Relaxed structures: Pm-3m SrTiO3(110) on P2/c GdTaO4(001)

4 cells of SrTiO3(110) on 3 of GdTaO4(001), with [1-10] along [010]; the film is strained by −1.0% and −1.2% in the plane and +0.8% along its normal. The learned potential PET-MAD placed the film on the substrate, for up to three pairs of terminations. DFT then relaxed up to 6 Å on each side of the interface, with the rest of the substrate held and the rest of the film rigid, and the same atoms of each slab alone.

The strained slab of Pm-3m SrTiO3(110) alone (84 O, 28 Sr and 28 Ti atoms), relaxed in r2SCAN+rVV10:
140
Lattice="0 5.4617 0 -15.4229 0 0 0 0 32" pbc="T T F"
O -13.745 0.445 6.608
O -9.889 0.445 6.608
O -6.033 0.445 6.608
O -2.178 0.445 6.608
O -11.817 2.282 7.489
O -7.961 2.282 7.489
O -4.105 2.282 7.489
O -0.249 2.282 7.489
Ti -13.745 1.854 7.632
Ti -9.889 1.854 7.632
Ti -6.033 1.854 7.632
Ti -2.178 1.854 7.632
Sr -11.817 4.775 7.683
Sr -7.961 4.775 7.683
Sr -4.106 4.775 7.683
Sr -0.25 4.775 7.683
O -13.745 3.636 8.929
O -9.889 3.636 8.929
O -6.033 3.636 8.929
O -2.177 3.636 8.929
O -13.745 0.922 9.194
O -9.889 0.922 9.194
O -6.033 0.922 9.194
O -2.178 0.922 9.194
Ti -13.746 4.776 10.418
Ti -9.891 4.776 10.418
Ti -6.035 4.776 10.418
Ti -2.179 4.776 10.418
O -11.817 4.87 10.426
O -7.961 4.87 10.426
O -4.105 4.87 10.426
O -0.25 4.87 10.426
Sr -11.818 2.082 10.475
Sr -7.962 2.082 10.475
Sr -4.106 2.082 10.475
Sr -0.25 2.082 10.475
O -13.745 3.438 11.775
O -9.889 3.438 11.775
O -6.033 3.438 11.775
O -2.178 3.438 11.775
O -13.745 0.71 11.874
O -9.889 0.71 11.874
O -6.033 0.71 11.874
O -2.178 0.71 11.874
Ti -13.745 2.084 13.212
O -11.817 2.084 13.212
Ti -9.889 2.084 13.212
O -7.962 2.084 13.212
Ti -6.034 2.084 13.212
O -4.106 2.084 13.212
Ti -2.178 2.084 13.212
O -0.25 2.084 13.212
Sr -11.817 4.814 13.212
Sr -7.962 4.814 13.212
Sr -4.106 4.814 13.212
Sr -0.25 4.814 13.212
O -13.745 0.718 14.603
O -9.889 0.718 14.603
O -6.034 0.718 14.603
O -2.178 0.718 14.603
O -13.745 3.449 14.603
O -9.889 3.449 14.603
O -6.034 3.449 14.603
O -2.178 3.449 14.603
Sr -11.817 2.084 15.993
Sr -7.962 2.084 15.993
Sr -4.106 2.084 15.993
Sr -0.25 2.084 15.993
Ti -13.745 4.814 15.993
O -11.817 4.814 15.993
Ti -9.889 4.814 15.993
O -7.962 4.814 15.993
Ti -6.034 4.814 15.993
O -4.106 4.814 15.993
Ti -2.178 4.814 15.993
O -0.25 4.814 15.993
O -13.745 0.718 17.384
O -9.889 0.718 17.384
O -6.034 0.718 17.384
O -2.178 0.718 17.384
O -13.745 3.449 17.384
O -9.889 3.449 17.384
O -6.034 3.449 17.384
O -2.178 3.449 17.384
Ti -13.745 2.084 18.775
O -11.817 2.084 18.775
Ti -9.889 2.084 18.775
O -7.962 2.084 18.775
Ti -6.034 2.084 18.775
O -4.106 2.084 18.775
Ti -2.178 2.084 18.775
O -0.25 2.084 18.775
Sr -11.817 4.814 18.775
Sr -7.962 4.814 18.775
Sr -4.106 4.814 18.775
Sr -0.25 4.814 18.775
O -13.745 0.718 20.165
O -9.889 0.718 20.165
O -6.034 0.718 20.165
O -2.178 0.718 20.165
O -13.745 3.449 20.165
O -9.889 3.449 20.165
O -6.034 3.449 20.165
O -2.178 3.449 20.165
Sr -11.816 2.053 21.519
Sr -7.961 2.053 21.519
Sr -4.105 2.053 21.519
Sr -0.249 2.053 21.519
Ti -13.745 4.75 21.568
Ti -9.889 4.75 21.568
Ti -6.033 4.75 21.568
Ti -2.177 4.75 21.568
O -11.817 4.833 21.558
O -7.961 4.833 21.558
O -4.106 4.833 21.558
O -0.25 4.833 21.558
O -13.745 0.875 22.822
O -9.89 0.875 22.822
O -6.034 0.875 22.822
O -2.178 0.875 22.822
O -13.744 3.589 23.041
O -9.888 3.589 23.041
O -6.032 3.589 23.041
O -2.177 3.589 23.041
Sr -11.816 4.733 24.297
Sr -7.96 4.733 24.297
Sr -4.104 4.733 24.297
Sr -0.249 4.733 24.297
Ti -13.745 1.808 24.378
Ti -9.889 1.808 24.378
Ti -6.033 1.808 24.378
Ti -2.177 1.808 24.378
O -11.815 2.249 24.532
O -7.96 2.249 24.532
O -4.104 2.249 24.532
O -0.248 2.249 24.532
O -13.743 0.396 25.4
O -9.887 0.396 25.4
O -6.031 0.396 25.4
O -2.175 0.396 25.4
